Relaxed crystal structures

Bi2AlS4Cl (P21/m), relaxed in HSE06+D3:
{"group": "P2_1/m", "cell": {"a": 6.813, "b": 3.843, "c": 16.067, "beta": 108.09}, "sites": [["Bi", "2e", 0.2467, 0.75, 0.9976], ["Bi", "2e", 0.0593, 0.75, 0.2334], ["Al", "2e", 0.6602, 0.25, 0.3527], ["S", "2e", 0.3279, 0.25, 0.8939], ["S", "2e", 0.1424, 0.25, 0.108], ["S", "2e", 0.9824, 0.25, 0.3318], ["S", "2e", 0.498, 0.75, 0.2882], ["Cl", "2e", 0.7239, 0.25, 0.4883]]}

Bi2SeS2 (Pnma), relaxed in HSE06+D3:
{"group": "Pnma", "cell": {"a": 11.282, "b": 3.963, "c": 10.983}, "sites": [["Bi", "4c", 0.5087, 0.25, 0.172], ["Bi", "4c", 0.6621, 0.75, 0.4737], ["S", "4c", 0.6196, 0.75, 0.057], ["Se", "4c", 0.7238, 0.25, 0.3022], ["S", "4c", 0.4547, 0.75, 0.3711]]}
